Relaxed structures from a DFT study of interstitial As at the Σ5 (001) twist grain boundary in diamond-cubic Si

They can include metastable forms and reference structures, such as a clean host or a free molecule. Learned potentials proposed many of the starting structures, and made any amorphous part.

A periodic cell (AsSi252, net moment 1 μB), relaxed in r2SCAN:
253
Lattice="8.6081 8.6081 0 -8.6081 8.6081 0 1.5371 -4.3035 33.903" pbc="T T T"
Si 1.165 3.515 0.217
Si 1.168 12.127 0.223
Si -6.297 10.16 0.455
Si 2.311 10.162 0.457
Si -2.629 10.714 0.725
Si 5.981 10.713 0.728
Si -1.761 5.959 0.947
Si -1.76 14.567 0.948
Si -3.596 7.392 1.344
Si 5.013 7.391 1.344
Si -7.902 8.699 1.342
Si 0.706 8.7 1.341
Si -5.428 5.957 1.739
Si 3.177 5.958 1.734
Si -4.564 10.713 1.954
Si 4.045 10.711 1.957
Si -0.894 1.557 2.228
Si -0.895 10.167 2.225
Si 0.254 3.519 2.461
Si 0.255 12.127 2.465
Si -6.931 7.288 2.956
Si 1.679 7.29 2.955
Si 3.617 4.068 3.091
Si -1.309 5.188 3.079
Si 3.618 12.672 3.094
Si -1.308 13.797 3.081
Si -3.715 8.91 3.172
Si 4.895 8.908 3.174
Si 1.781 3.257 4.283
Si 6.743 9.749 4.316
Si -1.868 9.753 4.312
Si 1.782 11.863 4.286
Si -3.228 4.72 4.391
Si 5.378 4.724 4.391
Si 0.061 6.461 4.408
Si 0.062 15.068 4.413
Si -5.376 8.118 4.487
Si 3.234 8.118 4.49
Si -2.545 2.943 5.72
Si -4.285 6.417 5.711
Si 4.325 6.421 5.718
Si -0.863 8.176 5.705
Si 7.746 8.174 5.714
Si -6.136 9.993 5.66
Si 2.478 9.994 5.664
Si -2.549 11.553 5.719
Si 0.888 4.779 5.803
Si 0.887 13.383 5.806
Si -4.35 10.767 7.036
Si 4.266 10.767 7.042
Si 0.826 0.489 7.086
Si -0.856 3.846 7.096
Si -5.978 5.582 7.118
Si 2.629 5.586 7.119
Si -2.6 7.333 7.055
Si 6.009 7.335 7.068
Si 0.822 9.101 7.078
Si -0.861 12.454 7.098
Si -1.752 5.602 8.4
Si 6.854 5.598 8.409
Si -6.863 7.343 8.408
Si 1.741 7.353 8.402
Si -3.489 9.038 8.403
Si 5.129 9.046 8.421
Si -0.028 2.159 8.505
Si 3.43 3.856 8.453
Si -0.035 10.763 8.503
Si 3.436 12.465 8.455
Si -0.006 6.471 9.723
Si -0.005 15.075 9.731
Si -1.779 1.281 9.823
Si 1.715 3.024 9.834
Si -3.468 4.77 9.778
Si 5.132 4.761 9.78
Si -5.166 8.178 9.813
Si 3.431 8.192 9.811
Si -1.796 9.876 9.802
Si 1.713 11.632 9.826
Si -2.66 3.046 11.112
Si 0.822 4.786 11.135
Si -0.882 8.135 11.135
Si 7.751 8.141 11.148
Si -2.674 11.626 11.101
Si 0.825 13.383 11.139
Si 2.561 1.277 11.165
Si -4.303 6.46 11.201
Si 4.288 6.467 11.182
Si 2.553 9.9 11.171
Si -0.917 3.855 12.429
Si -0.932 12.438 12.404
Si 0.834 0.444 12.532
Si 4.247 2.179 12.513
Si -6.097 5.677 12.53
Si 2.505 5.682 12.526
Si 6.074 7.255 12.539
Si 0.793 9.068 12.505
Si 4.247 10.821 12.505
Si -2.51 7.23 12.579
Si 5.331 9.127 13.731
Si -0.081 2.174 13.816
Si 3.195 3.877 13.829
Si -3.263 9.102 13.762
Si -0.094 10.781 13.835
Si 6.776 5.382 13.875
Si -6.769 7.481 13.94
Si 1.776 7.497 13.906
Si 3.211 12.506 13.856
Si -1.808 5.362 13.968
Si 3.598 8.415 15.003
Si 4.961 4.553 15.113
Si -4.911 8.301 15.09
Si 1.294 3.418 15.177
Si -3.639 4.554 15.172
Si 1.292 12.046 15.17
Si -1.706 1.343 15.25
Si -1.709 9.949 15.291
Si -0.277 13.754 15.638
Si -0.267 5.095 15.789
Si 0.874 -1.527 16.042
Si 0.839 7.079 16.019
Si 4.359 6.541 16.115
Si -4.074 6.501 16.331
Si -3.176 2.665 16.524
Si 5.397 2.665 16.512
Si -0.758 -0.069 16.88
Si 3.583 1.21 16.918
Si -0.74 8.548 16.924
Si 3.577 9.858 16.904
Si 1.752 2.644 17.321
Si 1.743 11.303 17.336
Si 2.569 6.526 17.524
Si 6.099 7.079 17.521
Si -6.019 6.527 17.57
Si 7.243 5.076 17.714
Si -2.313 7.052 17.815
Si -1.135 5.102 18.053
Si 0.3 9.918 18.549
Si 0.287 1.273 18.551
Si -2.67 3.412 18.671
Si 5.898 3.41 18.655
Si 2.232 4.541 18.665
Si 3.517 8.303 18.717
Si 2.236 13.166 18.735
Si -5.097 8.316 18.77
As 8.182 6.696 19.123
Si 5.438 7.433 19.817
Si 0.412 5.36 19.877
Si -3.234 7.49 19.922
Si -1.289 2.148 20.011
Si -4.572 3.9 20
Si 3.998 3.895 19.984
Si -1.279 10.804 19.999
Si 1.881 0.481 20.126
Si 1.893 9.109 20.082
Si 0.81 13.919 20.436
Si 2.994 2.185 21.337
Si -3.853 5.674 21.344
Si 4.74 5.671 21.286
Si 1.144 7.228 21.255
Si 6.414 9.011 21.277
Si -2.201 9.079 21.305
Si 2.997 10.793 21.338
Si -0.428 3.82 21.412
Si -0.446 12.363 21.542
Si 1.382 -1.327 21.566
Si 2.947 6.46 22.629
Si -0.486 -0.468 22.703
Si 4.702 1.303 22.706
Si -2.162 4.752 22.703
Si 6.408 4.776 22.721
Si -0.501 8.144 22.669
Si 4.704 9.874 22.678
Si 1.316 3.032 22.75
Si -5.485 6.489 22.849
Si 1.338 11.588 22.816
Si 0.408 1.278 24.046
Si -3.055 3.012 24.04
Si 3.805 8.167 24.031
Si 5.546 3.036 24.064
Si -6.445 4.747 24.129
Si 2.149 4.763 24.078
Si -1.327 6.462 24.079
Si 7.274 6.464 24.094
Si 0.422 9.836 24.076
Si -4.695 8.23 24.157
Si 2.114 0.44 25.447
Si -1.321 2.156 25.401
Si 0.407 5.608 25.414
Si 9.01 5.605 25.428
Si 5.526 7.312 25.406
Si -1.314 10.761 25.401
Si -4.738 3.856 25.471
Si 3.845 3.879 25.458
Si -3.003 7.33 25.476
Si 2.121 9.011 25.457
Si 1.25 -1.294 26.783
Si -2.213 0.431 26.75
Si 2.956 2.166 26.823
Si -0.465 3.886 26.768
Si 8.148 3.879 26.774
Si -3.876 5.602 26.807
Si 4.718 5.604 26.8
Si 1.256 7.294 26.799
Si -2.168 9.058 26.8
Si 2.969 10.751 26.823
Si -0.502 -0.453 28.107
Si 2.983 6.447 28.134
Si -5.626 6.457 28.119
Si -0.47 8.161 28.14
Si 4.7 1.285 28.158
Si 1.224 3.048 28.175
Si -2.158 4.745 28.171
Si 6.443 4.742 28.16
Si 4.703 9.882 28.162
Si 1.236 11.649 28.17
Si 0.314 1.278 29.444
Si 3.811 -0.45 29.497
Si -3.055 3.021 29.502
Si 5.549 3.026 29.502
Si -6.472 4.781 29.519
Si 2.131 4.777 29.532
Si 7.302 6.46 29.543
Si 3.814 8.152 29.505
Si 0.337 9.893 29.465
Si -1.302 6.464 29.555
Si 2.054 0.475 30.774
Si 2.07 9.086 30.791
Si 0.478 -2.922 30.924
Si -1.372 2.114 30.858
Si 7.237 2.118 30.856
Si -4.78 3.861 30.877
Si 3.826 3.857 30.883
Si 0.479 5.687 30.937
Si -3.105 7.249 30.869
Si 5.507 7.242 30.87
Si -0.285 3.81 32.098
Si 8.323 3.813 32.095
Si -2.42 0.418 32.191
Si 2.888 2.149 32.177
Si -2.421 9.031 32.19
Si 2.899 10.765 32.184
Si 1.173 -1.05 32.299
Si -3.784 5.444 32.27
Si 4.824 5.441 32.274
Si 1.175 7.561 32.307
Si -1.941 4.603 33.417
Si 6.669 4.604 33.418
Si -0.661 -0.237 33.494
Si 4.264 0.881 33.503
Si -0.663 8.374 33.493
Si 4.269 9.49 33.508
Si 1.274 2.986 33.629
Si 1.274 11.596 33.628

A periodic cell (AsSi252, net moment 1 μB), relaxed in r2SCAN:
253
Lattice="8.6081 8.6081 0 -8.6081 8.6081 0 1.5371 -4.3035 33.903" pbc="T T T"
Si 1.146 3.524 0.178
Si 1.145 12.13 0.175
Si -6.315 10.169 0.417
Si 2.294 10.169 0.419
Si -2.644 10.719 0.685
Si 5.964 10.719 0.683
Si -1.776 5.967 0.909
Si -1.777 14.573 0.905
Si -3.609 7.4 1.303
Si 4.999 7.399 1.3
Si -7.915 8.705 1.299
Si 0.693 8.703 1.301
Si -5.441 5.965 1.692
Si 3.167 5.964 1.692
Si -4.576 10.716 1.915
Si 4.033 10.717 1.917
Si -0.904 1.568 2.181
Si -0.904 10.174 2.182
Si 0.25 3.526 2.425
Si 0.25 12.133 2.421
Si -6.931 7.301 2.914
Si 1.676 7.297 2.916
Si 3.618 4.073 3.048
Si -1.307 5.199 3.04
Si 3.62 12.684 3.048
Si -1.308 13.806 3.036
Si -3.716 8.917 3.133
Si 4.894 8.915 3.129
Si 1.787 3.261 4.244
Si 1.788 11.868 4.237
Si -3.223 4.73 4.349
Si 5.385 4.723 4.345
Si -1.862 9.754 4.273
Si 6.744 9.758 4.27
Si 0.069 6.463 4.374
Si -5.371 8.123 4.449
Si 3.242 8.118 4.446
Si 0.067 15.075 4.366
Si -6.114 10.002 5.624
Si 2.501 10 5.614
Si -2.527 2.955 5.677
Si -4.265 6.43 5.674
Si 4.343 6.42 5.669
Si -0.842 8.185 5.669
Si 7.761 8.187 5.663
Si -2.527 11.559 5.676
Si 0.908 4.785 5.769
Si 0.905 13.395 5.756
Si 0.842 0.498 7.039
Si -2.574 7.34 7.023
Si 6.033 7.332 7.013
Si 0.861 9.101 7.034
Si -4.317 10.77 6.998
Si 4.289 10.773 6.994
Si -0.834 3.85 7.061
Si -5.958 5.59 7.071
Si 2.659 5.587 7.081
Si -0.83 12.462 7.05
Si 3.472 3.86 8.415
Si -1.718 5.609 8.366
Si 6.895 5.608 8.363
Si -6.84 7.355 8.357
Si 1.786 7.356 8.367
Si 5.16 9.043 8.358
Si -3.444 9.053 8.376
Si 0.024 10.777 8.445
Si 3.465 12.476 8.406
Si 0.002 2.164 8.47
Si -3.44 4.769 9.732
Si 5.181 4.769 9.736
Si 0.041 6.471 9.687
Si 0.037 15.078 9.695
Si -1.751 1.257 9.765
Si 1.759 3.027 9.795
Si -5.146 8.194 9.758
Si 3.484 8.2 9.773
Si -1.715 9.892 9.751
Si 1.759 11.643 9.792
Si -2.646 3.011 11.038
Si -2.569 11.65 11.042
Si 2.609 1.289 11.134
Si 0.872 4.784 11.101
Si -4.284 6.477 11.13
Si 4.354 6.477 11.144
Si 7.794 8.138 11.116
Si -0.8 8.157 11.092
Si 2.612 9.913 11.135
Si 0.878 13.396 11.113
Si -0.894 3.803 12.323
Si -4.238 10.776 12.415
Si -0.862 12.464 12.408
Si 0.873 0.454 12.503
Si -6.041 5.686 12.504
Si 2.57 5.7 12.484
Si 6.146 7.233 12.534
Si -2.485 7.268 12.46
Si 0.881 9.075 12.489
Si 4.299 10.815 12.495
Si 3.397 3.886 13.69
Si -1.789 5.391 13.749
Si -3.201 9.106 13.718
Si 5.418 9.115 13.706
Si -0.035 2.188 13.793
Si -0.023 10.79 13.809
Si 3.288 12.529 13.847
Si 6.877 5.389 13.935
Si -6.723 7.492 13.913
Si 1.935 7.545 13.897
Si 1.511 3.46 14.957
Si -3.529 4.597 15.132
Si 5.04 4.578 15.118
Si -4.872 8.35 15.051
Si 3.772 8.371 15.065
Si 0.032 5.272 15.204
Si 1.351 12.057 15.155
Si -1.669 1.343 15.254
Si -1.658 9.965 15.257
Si -0.218 13.729 15.771
Si 0.925 -1.523 16.017
Si 0.953 7.18 16.003
Si -4.016 6.545 16.274
Si 4.567 6.532 16.27
Si 5.443 2.683 16.488
Si -3.078 2.744 16.553
Si -0.687 -0.052 16.894
Si 3.591 1.271 16.871
As -0.692 3.868 16.896
Si -0.687 8.575 16.894
Si 3.641 9.879 16.913
Si 1.701 2.742 17.235
Si 1.787 11.29 17.301
Si -5.944 6.529 17.52
Si 2.638 6.542 17.515
Si 6.305 7.09 17.772
Si -2.331 7.185 17.786
Si 7.443 5.123 18.018
Si 0.293 1.342 18.535
Si 0.283 9.963 18.533
Si 5.876 3.451 18.636
Si -1.416 5.275 18.586
Si 2.149 4.595 18.656
Si -5.15 8.372 18.719
Si 3.494 8.351 18.733
Si 2.19 13.184 18.671
Si -2.892 3.462 18.835
Si 3.937 3.918 19.946
Si -3.317 7.548 19.892
Si 5.342 7.495 19.876
Si 0.351 13.996 19.851
Si -1.341 2.19 19.993
Si 0.407 5.391 20.038
Si -1.352 10.791 19.976
Si 1.818 0.51 20.083
Si -4.78 3.883 20.104
Si 1.83 9.108 20.071
Si 1.084 -1.373 21.246
Si 2.931 2.205 21.308
Si -3.952 5.7 21.303
Si 4.66 5.685 21.283
Si 1.107 7.269 21.319
Si -2.269 9.085 21.297
Si 6.347 9.072 21.282
Si 2.861 10.773 21.388
Si -0.507 12.46 21.383
Si -0.475 3.799 21.467
Si -0.569 -0.46 22.649
Si -5.739 6.476 22.641
Si 4.62 1.31 22.676
Si -2.252 4.772 22.675
Si 6.351 4.775 22.663
Si 2.9 6.476 22.655
Si -0.582 8.167 22.674
Si 4.624 9.902 22.677
Si 1.271 3.01 22.769
Si 1.195 11.649 22.765
Si 0.347 1.254 24.026
Si -3.132 3.038 24.021
Si 5.476 3.046 24.024
Si 7.199 6.468 24.046
Si -4.876 8.194 24.017
Si 3.754 8.188 24.033
Si 0.311 9.889 24.042
Si -6.54 4.771 24.069
Si 2.081 4.77 24.074
Si -1.413 6.469 24.054
Si 2.042 0.433 25.422
Si -1.387 2.163 25.36
Si -4.827 3.885 25.423
Si 3.788 3.893 25.433
Si 0.328 5.619 25.388
Si 8.931 5.619 25.391
Si -3.151 7.326 25.374
Si 5.475 7.324 25.386
Si 2.038 9.052 25.406
Si -1.409 10.776 25.386
Si -2.266 0.444 26.722
Si -0.526 3.889 26.733
Si 8.078 3.892 26.744
Si 1.184 7.321 26.748
Si -2.285 9.046 26.728
Si 1.184 -1.296 26.758
Si 2.899 2.169 26.784
Si -3.954 5.612 26.763
Si 4.662 5.616 26.774
Si 2.898 10.775 26.781
Si -0.557 -0.439 28.079
Si 4.633 1.29 28.126
Si 1.171 3.057 28.134
Si -2.224 4.754 28.121
Si 6.386 4.757 28.135
Si -5.689 6.462 28.09
Si 2.919 6.47 28.086
Si -0.562 8.167 28.073
Si 4.641 9.9 28.116
Si 1.17 11.662 28.136
Si 0.27 1.288 29.41
Si 0.267 9.893 29.408
Si 3.757 -0.447 29.466
Si -3.108 3.032 29.459
Si 5.499 3.031 29.465
Si -6.525 4.786 29.489
Si 2.083 4.791 29.484
Si -1.357 6.468 29.505
Si 7.253 6.473 29.513
Si 3.762 8.166 29.462
Si 2.01 0.485 30.742
Si 2.011 9.094 30.738
Si -1.417 2.129 30.815
Si 7.191 2.126 30.817
Si -4.825 3.869 30.84
Si 3.78 3.872 30.84
Si -3.149 7.255 30.829
Si 5.458 7.259 30.832
Si 0.433 -2.909 30.892
Si 0.431 5.698 30.888
Si 2.858 2.159 32.136
Si -0.316 3.818 32.053
Si 8.292 3.817 32.053
Si 2.857 10.766 32.135
Si -2.453 0.43 32.151
Si -3.814 5.447 32.231
Si 4.793 5.449 32.232
Si -2.453 9.034 32.15
Si 1.14 -1.042 32.268
Si 1.141 7.565 32.263
Si -1.964 4.612 33.377
Si 6.643 4.612 33.375
Si -0.692 -0.225 33.456
Si 4.239 0.892 33.462
Si -0.69 8.381 33.454
Si 4.237 9.5 33.462
Si 1.249 2.998 33.586
Si 1.249 11.606 33.586

A periodic cell (AsSi252, net moment 1 μB), relaxed in r2SCAN:
253
Lattice="8.6081 8.6081 0 -8.6081 8.6081 0 1.5371 -4.3035 33.903" pbc="T T T"
Si 1.113 3.501 0.12
Si 1.113 12.115 0.119
Si -6.349 10.146 0.356
Si 2.262 10.154 0.353
Si -2.679 10.698 0.621
Si 5.931 10.699 0.627
Si -1.81 5.944 0.848
Si -1.812 14.553 0.849
Si -3.644 7.38 1.244
Si 4.964 7.382 1.248
Si -7.953 8.685 1.243
Si 0.657 8.694 1.231
Si -5.48 5.95 1.633
Si 3.129 5.95 1.632
Si -4.613 10.702 1.852
Si 3.996 10.704 1.857
Si -0.942 1.549 2.13
Si -0.942 10.16 2.122
Si 0.21 3.51 2.368
Si 0.207 12.122 2.364
Si 1.639 7.297 2.846
Si -6.973 7.283 2.861
Si 3.576 4.06 2.989
Si -1.348 5.186 2.984
Si 3.575 12.671 2.991
Si -1.353 13.793 2.985
Si -3.76 8.902 3.071
Si 4.851 8.904 3.077
Si 1.744 3.254 4.188
Si -1.916 9.754 4.209
Si 6.697 9.75 4.221
Si 1.738 11.866 4.185
Si -3.273 4.727 4.292
Si 5.334 4.723 4.294
Si 0.025 6.476 4.297
Si 0.019 15.066 4.317
Si -5.415 8.114 4.393
Si 3.188 8.121 4.393
Si -2.584 2.954 5.622
Si -4.319 6.423 5.628
Si 4.29 6.426 5.62
Si -0.906 8.186 5.602
Si 7.713 8.179 5.617
Si -6.161 9.991 5.571
Si 2.434 10.002 5.564
Si -2.586 11.555 5.622
Si 0.871 4.807 5.687
Si 0.852 13.386 5.713
Si 4.219 10.783 6.943
Si 0.796 0.495 6.992
Si -0.878 3.894 6.96
Si -6.016 5.589 7.032
Si 2.605 5.593 7.033
Si -2.629 7.346 6.97
Si 5.975 7.342 6.969
Si 0.772 9.114 6.977
Si -4.374 10.767 6.952
Si -0.897 12.457 7.003
Si -1.775 5.615 8.309
Si 6.829 5.607 8.311
Si -6.893 7.35 8.332
Si 1.692 7.366 8.293
Si -3.504 9.048 8.335
Si 5.096 9.065 8.308
Si -0.027 2.228 8.35
Si 3.42 3.861 8.371
Si -0.072 10.774 8.418
Si 3.395 12.474 8.378
Si -1.791 1.394 9.624
Si -0.024 6.462 9.646
Si -0.05 15.091 9.649
Si 1.703 3.028 9.744
Si -3.499 4.793 9.685
Si 5.135 4.751 9.701
Si -5.189 8.188 9.734
Si 3.378 8.215 9.687
Si -1.804 9.877 9.752
Si 1.66 11.653 9.753
Si 7.744 8.291 10.914
Si -2.689 3.074 11.014
Si 4.2 6.458 11.031
Si 2.548 1.287 11.089
Si 0.808 4.768 11.065
Si -4.323 6.474 11.124
Si -0.877 8.117 11.078
Si 2.518 9.911 11.083
Si -2.674 11.631 11.067
Si 0.785 13.413 11.092
Si 5.885 7.631 12.13
Si 0.808 0.443 12.436
Si -0.939 3.833 12.356
Si 4.157 10.944 12.4
Si -0.88 12.334 12.384
Si 4.246 2.158 12.454
Si 2.51 5.636 12.464
Si -6.129 5.72 12.457
Si -2.518 7.214 12.508
Si 0.842 8.979 12.456
Si 5.229 9.292 13.609
Si -0.111 2.138 13.743
Si -3.265 9.079 13.701
Si 3.197 3.839 13.778
Si -0.033 10.668 13.793
Si 3.186 12.573 13.784
Si -1.801 5.347 13.898
As 7.198 7.045 13.91
Si 1.854 7.426 13.871
Si -6.813 7.479 13.875
Si 6.914 4.818 14.245
Si -4.922 8.267 15.016
Si 3.725 8.276 14.974
Si 1.277 3.369 15.097
Si -3.625 4.514 15.092
Si 1.405 11.862 15.142
Si -1.713 1.27 15.191
Si 4.883 4.409 15.211
Si -1.695 9.886 15.245
Si -0.261 5.057 15.722
Si 0.856 -1.686 15.961
Si 0.903 7.01 15.968
Si -0.127 13.424 15.953
Si -4.053 6.47 16.238
Si 4.602 6.475 16.201
Si -3.161 2.619 16.453
Si -3.212 11.148 16.54
Si -0.706 -0.146 16.825
Si 3.568 1.121 16.883
Si -0.705 8.47 16.854
Si 3.67 9.724 16.873
Si 1.756 2.594 17.238
Si 1.848 11.138 17.285
Si 2.661 6.459 17.447
Si -5.992 6.431 17.471
Si -2.311 7.01 17.74
Si 6.332 6.974 17.732
Si -1.155 5.052 17.976
Si 7.475 5.014 18.094
Si 0.272 1.249 18.467
Si 0.293 9.853 18.481
Si -2.708 3.376 18.597
Si 2.23 4.489 18.584
Si 2.22 13.073 18.618
Si 5.898 3.345 18.652
Si -5.145 8.221 18.704
Si 3.526 8.227 18.702
Si 0.397 5.304 19.787
Si -3.272 7.419 19.835
Si 5.37 7.388 19.835
Si -1.332 2.098 19.92
Si -4.621 3.834 19.924
Si 3.966 3.826 19.928
Si 0.411 13.892 19.867
Si 1.826 0.438 20.02
Si 1.866 9.037 20.011
Si -1.304 10.696 19.956
Si 1.094 -1.435 21.208
Si -3.933 5.615 21.245
Si 4.679 5.601 21.248
Si 1.1 7.166 21.18
Si -2.256 8.989 21.237
Si 6.353 8.993 21.224
Si 2.931 2.127 21.258
Si -0.485 3.777 21.316
Si 2.946 10.739 21.256
Si -0.473 12.363 21.372
Si -0.567 -0.524 22.597
Si 4.631 1.232 22.611
Si -2.233 4.706 22.607
Si 6.37 4.696 22.623
Si -5.722 6.405 22.576
Si 2.884 6.399 22.567
Si -0.555 8.074 22.589
Si 4.636 9.835 22.608
Si 1.247 2.978 22.663
Si 1.269 11.569 22.687
Si 0.341 1.217 23.944
Si 3.74 8.12 23.949
Si -3.12 2.974 23.953
Si 5.482 2.97 23.966
Si -6.527 4.708 24.007
Si 2.075 4.706 23.999
Si -1.399 6.402 23.989
Si 7.201 6.406 23.993
Si -4.864 8.124 23.954
Si 0.347 9.81 23.951
Si 2.041 0.386 25.338
Si -1.386 2.105 25.3
Si 0.333 5.557 25.329
Si 8.939 5.559 25.327
Si -3.138 7.266 25.311
Si 5.463 7.264 25.313
Si 2.045 8.985 25.345
Si -1.383 10.708 25.301
Si -4.814 3.831 25.359
Si 3.785 3.829 25.36
Si 1.179 -1.34 26.683
Si -2.28 0.387 26.654
Si 2.892 2.114 26.716
Si -0.532 3.834 26.675
Si 8.076 3.834 26.672
Si -3.952 5.562 26.702
Si 4.651 5.56 26.703
Si 1.181 7.263 26.689
Si -2.276 8.994 26.657
Si 2.896 10.722 26.712
Si -0.566 -0.489 28.009
Si -5.695 6.421 28.02
Si 2.913 6.418 28.026
Si -0.564 8.118 28.013
Si 4.633 1.243 28.052
Si 1.165 3.005 28.072
Si -2.228 4.707 28.064
Si 6.379 4.706 28.061
Si 4.633 9.852 28.052
Si 1.166 11.614 28.068
Si 0.253 1.242 29.346
Si 0.255 9.852 29.345
Si 3.747 -0.486 29.397
Si -3.124 2.988 29.398
Si 5.485 2.988 29.397
Si -6.54 4.748 29.419
Si 2.068 4.745 29.424
Si -1.369 6.427 29.447
Si 7.238 6.427 29.443
Si 3.747 8.123 29.398
Si 1.996 0.446 30.676
Si 1.997 9.056 30.677
Si -1.434 2.088 30.753
Si 7.175 2.09 30.753
Si -4.843 3.834 30.775
Si 3.767 3.833 30.778
Si 0.417 5.66 30.829
Si 9.025 5.66 30.827
Si -3.165 7.219 30.768
Si 5.444 7.22 30.766
Si -0.345 3.785 31.992
Si 8.264 3.786 31.994
Si -2.478 0.395 32.089
Si 2.831 2.127 32.074
Si -2.479 9.004 32.088
Si 2.83 10.738 32.073
Si 1.116 -1.073 32.204
Si -3.843 5.417 32.171
Si 4.768 5.419 32.17
Si 1.116 7.536 32.204
Si -1.994 4.585 33.315
Si 6.616 4.588 33.318
Si -0.716 -0.251 33.394
Si 4.211 0.865 33.403
Si -0.717 8.358 33.392
Si 4.211 9.477 33.402
Si 1.22 2.971 33.525
Si 1.22 11.579 33.528
